Relaxed structures from a DFT study of Sb substituting for Si at the coincidence interface of B20 CoSi(001) with Ta-terminated WC-type TaN(0001)

They can include metastable forms and reference structures, such as a clean host or a free molecule. Learned potentials proposed many of the starting structures, and made any amorphous part.

A periodic cell (Co80N63SbSi79Ta84), relaxed in r2SCAN with the first 74 atoms held:
307
Lattice="8.7644 0 0 -4.3822 17.5288 0 -0.3116 -1.0505 22.454" pbc="T T T"
Co 3.882 3.992 0.503
Co -0.502 4.121 0.508
Co 3.947 8.681 0.545
Co -0.561 8.758 0.528
Si 7.466 1.862 0.631
Si 3.067 6.29 0.577
Si -1.336 6.476 0.585
Si 2.982 1.716 0.663
Si 3.086 10.933 0.671
Si -1.466 11.014 0.71
Co -0.606 13.179 0.732
Co -0.593 17.106 0.742
Co 4.016 17.264 0.721
Co 4.055 13.082 0.756
Si 3.081 15.164 0.82
Si 1.692 13.062 0.906
Si -1.637 15.138 0.925
Si 1.684 17.248 0.906
Si 1.688 8.6 0.998
Si 1.69 4.043 1.128
Si 6.053 4.155 1.085
Co 0.833 6.434 1.306
Co 5.19 6.435 1.349
Si 6.054 8.641 1.275
Co 0.816 10.894 1.315
Co 5.2 1.917 1.366
Co 0.803 1.946 1.489
Co 0.853 15.151 1.524
Si -2.711 17.23 1.525
Co 5.17 10.843 1.577
Si -2.705 12.961 1.594
Co -3.662 15.147 1.78
N -0.018 4.941 19.437
N -0.019 -0.039 19.543
N 2.909 -0.026 19.532
N 5.828 0.007 19.532
N 7.292 2.448 19.5
N 1.429 2.474 19.473
N 4.379 2.505 19.486
N 2.913 4.954 19.464
N 5.825 4.983 19.461
N -1.473 7.415 19.494
N 1.437 7.44 19.463
N 4.38 7.473 19.518
N 0.001 9.927 19.483
N 2.921 9.933 19.542
N -2.922 9.959 19.544
N -1.463 12.439 19.6
N 1.44 12.474 19.552
N 4.381 12.469 19.633
N -2.93 14.991 19.624
N 0.008 15.025 19.561
N 2.909 14.967 19.618
Ta -1.467 4.138 20.834
Ta 2.89 1.722 20.862
Ta 2.886 6.648 20.875
Ta -1.422 9.074 20.869
Ta 4.372 -0.806 21.004
Ta 7.263 -0.847 20.96
Ta 0.023 1.628 21.005
Ta 5.803 1.726 21.044
Ta 1.437 4.118 21.017
Ta 4.364 4.226 20.956
Ta 0.008 6.552 20.969
Ta 5.821 6.644 21.05
Ta 1.441 9.048 21.025
Ta 4.381 9.159 21.033
Ta 0.008 11.543 21.02
Ta 2.894 11.606 20.99
Ta -1.439 14.159 20.99
Ta 1.46 -0.855 21.132
Ta 1.414 14.095 21.057
Ta -2.907 11.592 21.153
Ta 4.412 14.145 21.185
Co -1.403 5.435 2.614
Co 2.989 5.397 2.643
Co 7.336 0.994 2.728
Si 3.883 3.238 2.727
Si -0.536 3.276 2.73
Si -0.496 7.728 2.705
Si 3.853 7.705 2.713
Co 2.944 9.841 2.701
Co -1.39 9.892 2.741
Co 3.019 1.01 2.816
Si -0.471 12.106 2.862
Si 3.821 12.083 2.906
Co 2.935 14.163 2.879
Si -0.488 16.391 2.939
Co -1.39 14.211 2.977
Si 3.793 16.439 2.961
Si 0.845 5.482 3.457
Si 5.238 5.479 3.47
Si 0.837 9.898 3.523
Si 0.825 1.076 3.63
Si 5.24 1.052 3.575
Co 1.734 3.219 3.593
Co 6.11 3.213 3.574
Co 1.72 7.645 3.575
Co 6.117 7.648 3.571
Si 5.225 9.881 3.62
Si 0.845 14.225 3.704
Co -2.656 12.012 3.778
Co 1.704 12.006 3.768
Si -3.56 14.235 3.817
Co -2.66 16.369 3.82
Co 1.709 16.351 3.795
Co -0.479 4.168 4.834
Co 3.932 4.156 4.83
Si -1.34 6.314 4.874
Si 3.036 6.305 4.853
Co 3.902 8.548 4.878
Co -0.48 8.565 4.87
Co 3.921 -0.225 5.032
Co 8.277 -0.224 5.034
Si 3.033 1.912 4.966
Si 7.407 1.913 4.959
Si -1.333 10.694 5.031
Si 3.024 10.677 5.022
Co -0.475 12.917 5.073
Co 3.889 12.906 5.071
Si 3.017 15.054 5.137
Si -1.35 15.063 5.152
Si 1.651 4.118 5.678
Si 6.066 4.107 5.701
Co 0.777 6.361 5.737
Co 5.186 6.368 5.723
Si 1.655 8.505 5.732
Co 0.775 1.967 5.816
Co 5.2 1.951 5.813
Si 6.056 8.506 5.751
Si 1.634 -0.271 5.893
Co 0.78 10.73 5.894
Co 5.16 10.742 5.902
Si -2.72 12.865 5.942
Si 1.659 12.86 5.925
Si 1.663 17.235 5.891
Co -3.611 15.115 6.012
Co 0.79 15.098 5.989
Si 3.87 3.279 7.029
Co -1.384 5.432 7.005
Co 2.987 5.426 6.955
Co 2.962 1.056 7.116
Co 7.365 1.055 7.127
Si -0.537 3.289 7.137
Si -0.535 7.681 7.139
Si 3.861 7.673 7.083
Co -1.415 9.799 7.133
Co 2.956 9.797 7.13
Si -0.535 12.03 7.32
Si 3.847 12.033 7.327
Co -1.426 14.186 7.285
Co 2.963 14.182 7.269
Si -0.534 16.43 7.273
Si 3.844 16.452 7.359
Si 5.255 5.492 7.816
Co 1.709 3.261 7.885
Si 0.834 5.443 7.862
Co 1.677 7.609 7.931
Si 0.779 1.149 8.02
Si 5.242 1.115 7.973
Co 6.14 3.21 7.97
Co 6.103 7.608 8
Si 0.819 9.835 8.006
Si 5.244 9.862 8.005
Co 1.698 11.963 8.146
Si 0.837 14.24 8.13
Si -3.576 14.267 8.145
Co -2.689 16.441 8.14
Co -2.66 11.982 8.194
Co 1.737 16.387 8.169
Co 3.984 4.188 9.05
Si 3.044 6.287 9.175
Co 3.902 8.546 9.215
Co 3.888 -0.142 9.316
Si 3.008 1.996 9.289
Co -0.463 4.104 9.319
Co -0.502 8.619 9.377
Co 8.252 -0.091 9.549
Co -0.505 12.966 9.49
Co 3.857 12.963 9.5
Si 3.01 10.629 9.611
Si -1.372 15.178 9.6
Sb -1.339 6.315 9.833
Si -1.364 10.751 9.804
Si 2.995 15.119 9.841
Si 7.38 2.052 9.93
Si 1.994 4.203 9.946
Co 5.015 2.074 10.106
Co 0.927 2.215 10.146
Si 5.955 4.122 10.058
Co 1.041 6.215 10.092
Co 4.977 6.348 10.102
Si 1.797 8.354 10.076
Si 5.979 -0.081 10.198
Si 1.746 0.03 10.167
Si 5.929 8.505 10.151
Si 1.629 12.81 10.247
Co 0.849 10.533 10.291
Co 5.164 10.689 10.283
Si -2.752 12.997 10.25
Co 0.743 15.19 10.31
Co -3.53 15.272 10.33
Ta 4.342 4.147 12.121
Ta 2.898 6.629 12.148
Ta 2.897 1.59 12.16
Ta 4.321 9.149 12.247
Ta -1.45 9.241 12.237
Ta -1.454 14.173 12.247
Ta -0.02 1.526 12.281
Ta 5.851 1.596 12.322
Ta 1.399 4.139 12.306
Ta 7.323 4.066 12.265
Ta -0.017 6.668 12.325
Ta 5.864 6.677 12.319
Ta 2.924 11.639 12.255
Ta 0.001 11.75 12.313
Ta 4.355 14.077 12.332
Ta 2.929 16.572 12.28
Ta -0.013 16.685 12.278
Ta 1.457 9.232 12.395
Ta -2.94 11.665 12.443
Ta 1.48 14.177 12.42
Ta -2.972 16.595 12.441
N 1.446 2.423 13.706
N 4.364 2.455 13.675
N 2.909 4.976 13.67
N 5.829 4.954 13.682
N 1.453 7.481 13.739
N 4.373 7.478 13.721
N -0.015 -0.088 13.827
N 2.905 -0.052 13.767
N 5.829 -0.078 13.768
N 7.307 2.451 13.758
N -0.029 4.996 13.752
N -1.47 7.522 13.753
N -0.021 10.024 13.779
N 2.925 9.99 13.784
N 5.828 9.969 13.771
N -1.466 12.507 13.816
N 1.451 12.474 13.812
N -2.931 14.934 13.811
N -0.016 14.994 13.783
N 2.931 14.959 13.839
N 4.381 12.463 13.851
Ta 2.91 1.624 15.145
Ta 1.448 4.127 15.148
Ta 4.368 4.128 15.112
Ta 2.913 6.637 15.134
Ta -0.012 1.617 15.188
Ta 5.828 1.619 15.179
Ta 7.289 4.128 15.155
Ta -0.012 6.647 15.175
Ta 5.83 6.638 15.165
Ta 1.452 9.145 15.209
Ta 4.374 9.14 15.192
Ta -1.472 9.15 15.188
Ta 2.915 11.647 15.232
Ta -0.009 11.655 15.231
Ta -1.466 14.149 15.235
Ta -2.93 16.638 15.25
Ta 2.91 16.642 15.226
Ta -0.012 16.65 15.207
Ta -2.927 11.646 15.263
Ta 1.453 14.145 15.258
Ta 4.376 14.138 15.266
N 1.449 2.459 16.606
N 4.369 2.465 16.596
N 7.29 2.452 16.617
N -0.009 4.96 16.597
N 2.911 4.962 16.579
N 5.823 4.964 16.588
N -1.476 7.466 16.616
N 1.453 7.466 16.612
N 4.372 7.469 16.613
N -0.008 9.975 16.648
N -0.012 -0.052 16.67
N 2.911 -0.045 16.651
N 5.83 -0.043 16.654
N 2.918 9.973 16.658
N 5.83 9.971 16.663
N -1.47 12.481 16.697
N 1.456 12.476 16.688
N 4.375 12.476 16.712
N -2.93 14.973 16.71
N -0.011 14.984 16.686
N 2.917 14.975 16.704
Ta 2.909 1.631 18.046
Ta -1.479 4.127 18.026
Ta 1.448 4.13 18.046
Ta 4.369 4.137 18.034
Ta -0.012 6.623 18.05
Ta 2.912 6.628 18.035
Ta -0.016 1.622 18.078
Ta 5.828 1.633 18.079
Ta 5.827 6.633 18.066
Ta -1.472 9.127 18.068
Ta 1.456 9.13 18.088
Ta 4.376 9.135 18.101
Ta -0.007 11.637 18.12
Ta 2.917 11.637 18.131
Ta -1.467 14.146 18.148
Ta 1.453 14.148 18.146
Ta -2.934 16.651 18.146
Ta -0.01 16.664 18.109
Ta 2.909 16.651 18.118
Ta -2.929 11.64 18.164
Ta 4.375 14.143 18.187

A periodic cell (Co80N63SbSi79Ta84), relaxed in r2SCAN with the first 74 atoms held:
307
Lattice="8.7644 0 0 -4.3822 17.5288 0 -0.3116 -1.0505 22.454" pbc="T T T"
Co 3.882 3.992 0.503
Co -0.502 4.121 0.508
Co 3.947 8.681 0.545
Co -0.561 8.758 0.528
Si 7.466 1.862 0.631
Si 3.067 6.29 0.577
Si -1.336 6.476 0.585
Si 2.982 1.716 0.663
Si 3.086 10.933 0.671
Si -1.466 11.014 0.71
Co -0.606 13.179 0.732
Co -0.593 17.106 0.742
Co 4.016 17.264 0.721
Co 4.055 13.082 0.756
Si 3.081 15.164 0.82
Si 1.692 13.062 0.906
Si -1.637 15.138 0.925
Si 1.684 17.248 0.906
Si 1.688 8.6 0.998
Si 1.69 4.043 1.128
Si 6.053 4.155 1.085
Co 0.833 6.434 1.306
Co 5.19 6.435 1.349
Si 6.054 8.641 1.275
Co 0.816 10.894 1.315
Co 5.2 1.917 1.366
Co 0.803 1.946 1.489
Co 0.853 15.151 1.524
Si -2.711 17.23 1.525
Co 5.17 10.843 1.577
Si -2.705 12.961 1.594
Co -3.662 15.147 1.78
N -0.018 4.941 19.437
N -0.019 -0.039 19.543
N 2.909 -0.026 19.532
N 5.828 0.007 19.532
N 7.292 2.448 19.5
N 1.429 2.474 19.473
N 4.379 2.505 19.486
N 2.913 4.954 19.464
N 5.825 4.983 19.461
N -1.473 7.415 19.494
N 1.437 7.44 19.463
N 4.38 7.473 19.518
N 0.001 9.927 19.483
N 2.921 9.933 19.542
N -2.922 9.959 19.544
N -1.463 12.439 19.6
N 1.44 12.474 19.552
N 4.381 12.469 19.633
N -2.93 14.991 19.624
N 0.008 15.025 19.561
N 2.909 14.967 19.618
Ta -1.467 4.138 20.834
Ta 2.89 1.722 20.862
Ta 2.886 6.648 20.875
Ta -1.422 9.074 20.869
Ta 4.372 -0.806 21.004
Ta 7.263 -0.847 20.96
Ta 0.023 1.628 21.005
Ta 5.803 1.726 21.044
Ta 1.437 4.118 21.017
Ta 4.364 4.226 20.956
Ta 0.008 6.552 20.969
Ta 5.821 6.644 21.05
Ta 1.441 9.048 21.025
Ta 4.381 9.159 21.033
Ta 0.008 11.543 21.02
Ta 2.894 11.606 20.99
Ta -1.439 14.159 20.99
Ta 1.46 -0.855 21.132
Ta 1.414 14.095 21.057
Ta -2.907 11.592 21.153
Ta 4.412 14.145 21.185
Co -1.408 5.431 2.612
Co 2.985 5.393 2.641
Co 7.33 0.987 2.724
Si 3.877 3.232 2.724
Si -0.541 3.27 2.725
Si -0.5 7.721 2.707
Si 3.848 7.698 2.716
Co 2.939 9.833 2.703
Co -1.395 9.884 2.744
Co 3.014 1.005 2.815
Si -0.478 12.095 2.865
Si 3.813 12.072 2.907
Co 2.929 14.154 2.876
Si -0.495 16.383 2.938
Co -1.396 14.203 2.978
Si 3.786 16.431 2.958
Si 0.84 5.472 3.452
Si 5.23 5.469 3.468
Si 0.831 9.883 3.529
Si 5.233 1.042 3.572
Si 0.818 1.066 3.626
Co 1.73 3.209 3.589
Co 6.103 3.203 3.564
Co 1.715 7.634 3.578
Co 6.111 7.636 3.571
Si 5.217 9.866 3.623
Si 0.837 14.212 3.703
Co -2.665 11.995 3.782
Co 1.697 11.989 3.775
Si -3.568 14.223 3.816
Co 1.701 16.341 3.79
Co -2.667 16.359 3.817
Co 3.919 4.145 4.826
Co -0.486 4.152 4.824
Si -1.349 6.296 4.868
Si 3.027 6.289 4.86
Co -0.49 8.544 4.879
Co 3.897 8.527 4.888
Co 8.267 -0.236 5.03
Si 3.023 1.898 4.964
Si 7.396 1.899 4.952
Si -1.348 10.669 5.04
Si 3.012 10.655 5.033
Co -0.471 17.292 5.028
Co -0.491 12.899 5.074
Co 3.875 12.893 5.068
Si 3.006 15.043 5.131
Si -1.362 15.05 5.151
Si 1.64 4.102 5.675
Si 6.05 4.084 5.686
Co 0.77 6.338 5.729
Co 5.177 6.344 5.731
Si 1.643 8.474 5.742
Co 0.765 1.949 5.808
Co 5.189 1.936 5.809
Si 6.051 8.469 5.763
Co 0.764 10.701 5.906
Co 5.147 10.704 5.921
Si -2.739 12.844 5.941
Si 1.64 12.842 5.926
Si -2.759 17.245 5.889
Si 1.651 17.222 5.886
Co -3.623 15.104 6.008
Co 0.776 15.088 5.984
Si 3.855 3.264 7.023
Co -1.407 5.391 6.983
Co 2.961 5.404 6.968
Co 2.954 1.039 7.113
Co 7.352 1.039 7.117
Si -0.551 3.265 7.133
Si 3.844 7.621 7.101
Co 2.945 9.748 7.134
Si -0.553 7.602 7.159
Co -1.412 9.754 7.16
Si -0.559 12.011 7.306
Si 3.829 12.041 7.301
Co -1.45 14.173 7.28
Co 2.942 14.177 7.257
Si -0.544 16.421 7.273
Si 3.83 16.442 7.357
Si 5.263 5.456 7.827
Co 1.692 3.235 7.868
Si 0.782 5.41 7.851
Si 0.764 1.134 8.014
Si 5.231 1.106 7.975
Co 6.127 3.189 7.96
Co 6.12 7.521 8.022
Co 1.658 7.552 7.95
Si 0.772 9.763 8.007
Si 5.257 9.763 8.007
Co 1.653 11.958 8.144
Si 0.816 14.239 8.12
Si -3.589 14.266 8.143
Co -2.7 16.436 8.138
Co -2.703 11.952 8.184
Co 1.724 16.381 8.174
Co 3.963 4.167 9.046
Si 3.003 6.232 9.245
Co 3.885 -0.143 9.322
Si 3.004 1.984 9.282
Co -0.558 4.158 9.298
Co 3.923 8.396 9.254
Co -0.514 8.411 9.386
Co -0.53 12.945 9.447
Co 8.237 -0.091 9.547
Co 3.858 13.025 9.512
Si -1.356 10.623 9.589
Si -1.388 15.166 9.593
Sb 3.025 10.563 9.738
Si 7.368 2.074 9.931
Si 1.954 4.156 9.92
Si -1.388 6.244 9.895
Si 2.983 15.142 9.861
Si 5.985 4.198 10.008
Co 5.018 2.113 10.109
Co 0.9 2.205 10.132
Co 0.88 6.082 10.064
Co 5.034 6.269 10.087
Si 5.971 -0.069 10.202
Si 1.734 0.028 10.165
Si 1.652 8.156 10.153
Si 6.009 8.349 10.169
Co 0.692 10.505 10.325
Co 5.341 10.592 10.328
Si 1.56 12.884 10.257
Si -2.738 12.97 10.252
Co 0.72 15.19 10.306
Co -3.533 15.279 10.332
Ta 4.345 4.152 12.103
Ta 2.907 6.668 12.136
Ta 2.9 1.598 12.151
Ta 7.333 4.076 12.226
Ta -1.424 9.266 12.218
Ta -0.019 1.535 12.278
Ta 5.854 1.604 12.322
Ta 1.419 4.155 12.3
Ta -0.005 6.714 12.267
Ta 5.876 6.675 12.306
Ta 4.367 9.161 12.283
Ta 2.924 11.691 12.312
Ta -0.002 11.773 12.335
Ta 4.361 14.098 12.341
Ta -1.455 14.184 12.251
Ta 2.932 16.586 12.287
Ta -0.011 16.694 12.284
Ta 1.486 9.255 12.4
Ta 1.483 14.205 12.439
Ta -2.966 16.605 12.445
Ta -2.925 11.684 12.466
N 1.448 2.435 13.697
N 4.367 2.466 13.668
N 7.312 2.464 13.746
N -0.026 5.018 13.718
N 2.915 4.987 13.658
N 5.839 4.961 13.665
N -1.46 7.533 13.733
N 1.462 7.502 13.731
N 4.39 7.486 13.728
N -0.012 -0.077 13.829
N 5.832 -0.066 13.772
N 2.908 -0.041 13.768
N -0.01 10.038 13.78
N 2.946 10.006 13.805
N 5.842 9.981 13.778
N -1.46 12.52 13.837
N 1.456 12.493 13.83
N -2.926 14.947 13.82
N -0.014 15.007 13.792
N 4.386 12.481 13.868
N 2.938 14.975 13.851
Ta 2.912 1.635 15.142
Ta 1.45 4.138 15.137
Ta 4.372 4.138 15.103
Ta 7.295 4.139 15.138
Ta 2.919 6.646 15.129
Ta -0.009 1.628 15.184
Ta 5.831 1.631 15.177
Ta 5.838 6.645 15.157
Ta -0.006 6.657 15.156
Ta 4.384 9.147 15.201
Ta -1.461 9.157 15.183
Ta 1.461 9.155 15.212
Ta -0.003 11.664 15.241
Ta 2.922 11.657 15.249
Ta -1.463 14.16 15.244
Ta -0.01 16.662 15.21
Ta 2.913 16.654 15.23
Ta -2.921 11.655 15.275
Ta 4.38 14.15 15.275
Ta 1.457 14.157 15.269
Ta -2.926 16.649 15.252
N 1.451 2.468 16.602
N 4.371 2.473 16.593
N 7.292 2.461 16.611
N -0.006 4.968 16.586
N 2.914 4.968 16.573
N 5.828 4.97 16.581
N -1.47 7.47 16.61
N 1.457 7.47 16.607
N 4.377 7.471 16.612
N -0.01 -0.043 16.671
N 2.913 -0.036 16.652
N 5.832 -0.034 16.655
N -0.003 9.979 16.65
N 2.923 9.978 16.665
N 5.837 9.975 16.667
N -1.466 12.488 16.704
N 1.459 12.483 16.697
N 4.379 12.484 16.721
N -2.928 14.982 16.715
N -0.009 14.992 16.691
N 2.92 14.984 16.71
Ta 2.91 1.637 18.045
Ta -1.477 4.131 18.02
Ta 1.45 4.134 18.041
Ta 4.371 4.141 18.03
Ta -0.01 6.626 18.044
Ta 2.914 6.63 18.032
Ta -0.014 1.628 18.076
Ta 5.829 1.639 18.078
Ta 5.83 6.634 18.062
Ta -1.469 9.128 18.067
Ta 1.458 9.132 18.089
Ta 4.379 9.137 18.104
Ta -0.005 11.639 18.124
Ta 2.92 11.64 18.137
Ta -2.932 16.657 18.147
Ta -0.009 16.669 18.111
Ta 2.91 16.657 18.12
Ta -2.927 11.642 18.168
Ta 4.377 14.147 18.192
Ta -1.465 14.151 18.152
Ta 1.454 14.152 18.15

A periodic cell (Co80N63SbSi79Ta84), relaxed in r2SCAN with the first 74 atoms held:
307
Lattice="8.7644 0 0 -4.3822 17.5288 0 -0.3116 -1.0505 22.454" pbc="T T T"
Co 3.882 3.992 0.503
Co -0.502 4.121 0.508
Co 3.947 8.681 0.545
Co -0.561 8.758 0.528
Si 7.466 1.862 0.631
Si 3.067 6.29 0.577
Si -1.336 6.476 0.585
Si 2.982 1.716 0.663
Si 3.086 10.933 0.671
Si -1.466 11.014 0.71
Co -0.606 13.179 0.732
Co -0.593 17.106 0.742
Co 4.016 17.264 0.721
Co 4.055 13.082 0.756
Si 3.081 15.164 0.82
Si 1.692 13.062 0.906
Si -1.637 15.138 0.925
Si 1.684 17.248 0.906
Si 1.688 8.6 0.998
Si 1.69 4.043 1.128
Si 6.053 4.155 1.085
Co 0.833 6.434 1.306
Co 5.19 6.435 1.349
Si 6.054 8.641 1.275
Co 0.816 10.894 1.315
Co 5.2 1.917 1.366
Co 0.803 1.946 1.489
Co 0.853 15.151 1.524
Si -2.711 17.23 1.525
Co 5.17 10.843 1.577
Si -2.705 12.961 1.594
Co -3.662 15.147 1.78
N -0.018 4.941 19.437
N -0.019 -0.039 19.543
N 2.909 -0.026 19.532
N 5.828 0.007 19.532
N 7.292 2.448 19.5
N 1.429 2.474 19.473
N 4.379 2.505 19.486
N 2.913 4.954 19.464
N 5.825 4.983 19.461
N -1.473 7.415 19.494
N 1.437 7.44 19.463
N 4.38 7.473 19.518
N 0.001 9.927 19.483
N 2.921 9.933 19.542
N -2.922 9.959 19.544
N -1.463 12.439 19.6
N 1.44 12.474 19.552
N 4.381 12.469 19.633
N -2.93 14.991 19.624
N 0.008 15.025 19.561
N 2.909 14.967 19.618
Ta -1.467 4.138 20.834
Ta 2.89 1.722 20.862
Ta 2.886 6.648 20.875
Ta -1.422 9.074 20.869
Ta 4.372 -0.806 21.004
Ta 7.263 -0.847 20.96
Ta 0.023 1.628 21.005
Ta 5.803 1.726 21.044
Ta 1.437 4.118 21.017
Ta 4.364 4.226 20.956
Ta 0.008 6.552 20.969
Ta 5.821 6.644 21.05
Ta 1.441 9.048 21.025
Ta 4.381 9.159 21.033
Ta 0.008 11.543 21.02
Ta 2.894 11.606 20.99
Ta -1.439 14.159 20.99
Ta 1.46 -0.855 21.132
Ta 1.414 14.095 21.057
Ta -2.907 11.592 21.153
Ta 4.412 14.145 21.185
Co -1.402 5.445 2.613
Co 2.991 5.408 2.643
Co 7.337 1.006 2.731
Si -0.534 3.288 2.728
Si 3.883 3.251 2.727
Si -0.493 7.739 2.703
Si 3.857 7.716 2.712
Co -1.386 9.902 2.741
Co 2.947 9.852 2.702
Co 3.017 1.023 2.817
Si -0.466 12.117 2.863
Si 3.826 12.095 2.906
Co 2.938 14.175 2.883
Si -0.486 16.404 2.94
Co -1.387 14.222 2.979
Si 3.797 16.451 2.961
Si 0.847 5.501 3.454
Si 5.239 5.497 3.469
Si 0.841 9.914 3.522
Si 0.829 1.099 3.632
Si 5.241 1.077 3.576
Co 1.733 3.242 3.592
Co 6.108 3.237 3.57
Co 1.722 7.664 3.569
Co 6.12 7.664 3.568
Si 5.233 9.894 3.62
Si 0.849 14.246 3.709
Co -2.651 12.027 3.781
Co 1.709 12.021 3.77
Si -3.553 14.254 3.822
Co -2.658 16.392 3.825
Co 1.709 16.375 3.799
Co -0.478 4.195 4.828
Co 3.929 4.187 4.831
Si -1.336 6.338 4.867
Si 3.039 6.331 4.852
Co -0.476 8.583 4.87
Co 3.912 8.567 4.876
Co 3.918 -0.183 5.026
Co 8.278 -0.188 5.03
Si 3.035 1.952 4.965
Si 7.409 1.95 4.957
Si -1.325 10.71 5.035
Si 3.033 10.694 5.02
Co -0.466 12.938 5.074
Co 3.897 12.927 5.071
Si 3.022 15.083 5.133
Si -1.343 15.094 5.154
Si 6.066 4.144 5.694
Si 1.649 4.163 5.679
Co 0.78 6.394 5.724
Co 5.19 6.396 5.721
Si 1.66 8.529 5.725
Co 0.777 2.022 5.815
Co 5.198 2.005 5.812
Si 6.071 8.524 5.756
Si 1.639 -0.217 5.892
Si 6.046 -0.242 5.885
Co 0.787 10.748 5.895
Co 5.175 10.755 5.9
Si -2.71 12.89 5.941
Si 1.668 12.88 5.923
Co 0.789 15.134 5.997
Co -3.604 15.156 6.011
Si 3.868 3.338 7.041
Co -1.388 5.468 6.998
Co 2.977 5.473 6.965
Co 2.962 1.138 7.123
Co 7.364 1.121 7.12
Si 3.877 7.7 7.082
Co 2.967 9.813 7.123
Si -0.531 3.349 7.159
Si -0.531 7.682 7.161
Co -1.391 9.811 7.153
Si 3.86 12.046 7.31
Si -0.517 12.052 7.316
Co -1.41 14.214 7.271
Co 2.985 14.216 7.258
Si -0.521 16.536 7.253
Si 3.845 16.514 7.339
Si 5.275 5.541 7.824
Co 1.698 3.345 7.902
Si 0.795 5.517 7.87
Co 1.679 7.645 7.92
Si 0.781 1.234 8.012
Si 5.256 1.21 7.987
Co 6.148 3.291 7.992
Co 6.137 7.611 8.014
Si 0.819 9.842 8.014
Si 5.267 9.873 8.003
Co 1.722 11.966 8.14
Si 0.887 14.246 8.119
Si -3.581 14.287 8.126
Co -2.711 16.544 8.13
Co 1.724 16.468 8.139
Co -2.643 11.996 8.184
Co 3.969 4.266 9.063
Si 3.032 6.354 9.182
Co 3.939 8.569 9.21
Si 3.017 2.12 9.328
Co 3.907 0.037 9.352
Co -0.521 4.294 9.353
Co -0.486 8.532 9.407
Co 8.238 0.016 9.5
Co -0.441 12.913 9.49
Co 3.88 12.947 9.467
Si 3.042 10.641 9.606
Si -1.332 10.7 9.735
Si 3.035 15.151 9.667
Sb -1.328 15.269 9.74
Si 7.376 2.171 9.908
Si 1.954 4.33 9.943
Si -1.367 6.387 9.85
Si 6.003 4.354 10.027
Co 0.941 6.324 10.087
Co 5.009 6.399 10.073
Si 1.838 8.406 10.052
Si 6 8.445 10.145
Si 6.007 -0.022 10.2
Si 1.651 0.178 10.192
Co 5.062 2.239 10.151
Co 0.899 2.338 10.166
Co 0.864 10.538 10.28
Co 5.209 10.658 10.284
Si 1.687 12.815 10.258
Si -2.765 12.901 10.273
Co 0.951 15.194 10.328
Co -3.649 15.267 10.346
Ta 4.342 4.146 12.116
Ta 2.892 6.601 12.13
Ta 2.913 1.58 12.161
Ta 7.317 4.033 12.236
Ta 4.322 9.119 12.221
Ta -1.449 9.228 12.237
Ta -0.017 1.499 12.274
Ta 5.851 1.572 12.333
Ta 1.391 4.124 12.306
Ta -0.054 6.635 12.282
Ta 5.874 6.624 12.286
Ta 2.924 11.618 12.263
Ta -0.004 11.727 12.319
Ta -1.49 14.12 12.312
Ta 4.348 14.057 12.347
Ta 2.939 16.546 12.261
Ta 0.015 16.66 12.297
Ta 1.45 9.201 12.388
Ta 1.476 14.153 12.448
Ta -2.962 16.581 12.439
Ta -2.947 11.634 12.47
N 1.444 2.407 13.7
N 4.363 2.44 13.676
N 5.824 4.931 13.676
N -0.038 4.973 13.738
N 2.904 4.959 13.665
N -1.477 7.499 13.737
N 1.441 7.457 13.719
N 4.371 7.457 13.699
N -0.007 -0.108 13.822
N 2.911 -0.069 13.766
N 5.832 -0.099 13.776
N 7.305 2.426 13.754
N 5.824 9.942 13.775
N -0.023 10.006 13.779
N 2.92 9.966 13.774
N 1.447 12.446 13.823
N -1.471 12.482 13.841
N -2.94 14.916 13.83
N 2.93 14.942 13.846
N -0.018 14.973 13.806
N 4.377 12.443 13.865
Ta 2.91 1.611 15.145
Ta 1.444 4.114 15.143
Ta 4.365 4.115 15.109
Ta 7.286 4.113 15.145
Ta 2.908 6.622 15.122
Ta -0.011 1.603 15.184
Ta 5.828 1.605 15.182
Ta -0.017 6.631 15.16
Ta 5.825 6.622 15.151
Ta -1.475 9.13 15.184
Ta 1.448 9.126 15.203
Ta 4.37 9.12 15.184
Ta -0.011 11.635 15.238
Ta 2.912 11.627 15.236
Ta -0.012 16.637 15.215
Ta 2.912 16.629 15.226
Ta -2.931 11.627 15.275
Ta -1.468 14.134 15.254
Ta 1.451 14.129 15.269
Ta 4.373 14.123 15.276
Ta -2.928 16.625 15.252
N 7.29 2.444 16.614
N 1.448 2.451 16.605
N 4.368 2.457 16.596
N -0.012 4.951 16.591
N 2.908 4.953 16.575
N 5.822 4.955 16.583
N -1.479 7.453 16.61
N 1.45 7.453 16.605
N 4.369 7.456 16.605
N -0.009 9.96 16.648
N -0.011 -0.061 16.67
N 2.91 -0.053 16.653
N 5.832 -0.053 16.656
N 2.916 9.958 16.656
N 5.827 9.955 16.663
N -1.472 12.468 16.706
N 1.454 12.462 16.693
N 4.372 12.464 16.718
N -2.932 14.965 16.716
N -0.012 14.974 16.694
N 2.917 14.967 16.709
Ta 2.909 1.628 18.046
Ta -1.479 4.122 18.023
Ta 1.447 4.126 18.043
Ta 4.368 4.133 18.032
Ta -0.013 6.617 18.045
Ta 2.91 6.622 18.03
Ta -0.016 1.619 18.077
Ta 5.828 1.629 18.079
Ta 5.826 6.627 18.061
Ta -1.473 9.119 18.067
Ta 1.455 9.123 18.086
Ta 4.375 9.128 18.099
Ta -0.007 11.629 18.123
Ta 2.916 11.629 18.133
Ta 1.452 14.142 18.15
Ta -2.934 16.647 18.148
Ta 2.909 16.647 18.119
Ta -0.01 16.66 18.113
Ta -2.931 11.633 18.168
Ta -1.467 14.14 18.154
Ta 4.375 14.137 18.191
